Relaxed crystal structures

La3AsO7 (Cmcm), relaxed in HSE06:
{"group": "Cmcm", "cell": {"a": 7.618, "b": 10.842, "c": 7.663}, "sites": [["La", "4a", 0, 0, 0], ["La", "8g", 0.2337, 0.2678, 0.25], ["As", "4b", 0, 0.5, 0], ["O", "4c", 0, 0.1324, 0.25], ["O", "4c", 0, 0.4495, 0.25], ["O", "4c", 0, 0.8714, 0.25], ["O", "16h", 0.174, 0.3841, 0.5258]]}

BiSc3O7 (Cmcm), relaxed in HSE06:
{"group": "Cmcm", "cell": {"a": 7.175, "b": 10.124, "c": 7.223}, "sites": [["Sc", "4a", 0, 0, 0], ["Sc", "8g", 0.2317, 0.2604, 0.25], ["Bi", "4b", 0, 0.5, 0], ["O", "4c", 0, 0.1394, 0.25], ["O", "4c", 0, 0.4036, 0.25], ["O", "4c", 0, 0.8678, 0.25], ["O", "16h", 0.2147, 0.3716, 0.5352]]}

Ac3BiO7 (Cmcm), relaxed in HSE06:
{"group": "Cmcm", "cell": {"a": 8.053, "b": 11.479, "c": 8.173}, "sites": [["Bi", "4a", 0, 0, 0], ["Ac", "4b", 0, 0.5, 0], ["Ac", "8g", 0.236, 0.2355, 0.25], ["O", "4c", 0, 0.0611, 0.25], ["O", "4c", 0, 0.3667, 0.25], ["O", "4c", 0, 0.6285, 0.25], ["O", "16h", 0.1913, 0.1217, 0.5254]]}

Sc3SbO7 (Cmcm), relaxed in HSE06:
{"group": "Cmcm", "cell": {"a": 7.079, "b": 9.971, "c": 7.096}, "sites": [["Sc", "4a", 0, 0, 0], ["Sc", "8g", 0.2329, 0.263, 0.25], ["Sb", "4b", 0, 0.5, 0], ["O", "4c", 0, 0.1421, 0.25], ["O", "4c", 0, 0.4194, 0.25], ["O", "4c", 0, 0.8711, 0.25], ["O", "16h", 0.2041, 0.3726, 0.5351]]}

Sc3SbO7 (P21), relaxed in HSE06:
{"group": "P2_1", "cell": {"a": 6.124, "b": 7.122, "c": 6.163, "beta": 109.51}, "sites": [["Sc", "2a", 0.0012, 0.02, 0.0384], ["Sc", "2a", 0.9689, 0.2399, 0.5035], ["Sc", "2a", 0.5009, 0.2472, 0.0293], ["Sb", "2a", 0.5032, -0.0072, 0.498], ["O", "2a", 0.8489, 0.2293, 0.1554], ["O", "2a", 0.5792, 0.2446, 0.4223], ["O", "2a", 0.122, 0.2499, 0.8764], ["O", "2a", 0.8298, 0.5302, 0.578], ["O", "2a", 0.4265, 0.5331, 0.1735], ["O", "2a", 0.8287, 0.954, 0.5595], ["O", "2a", 0.4121, 0.9623, 0.163]]}
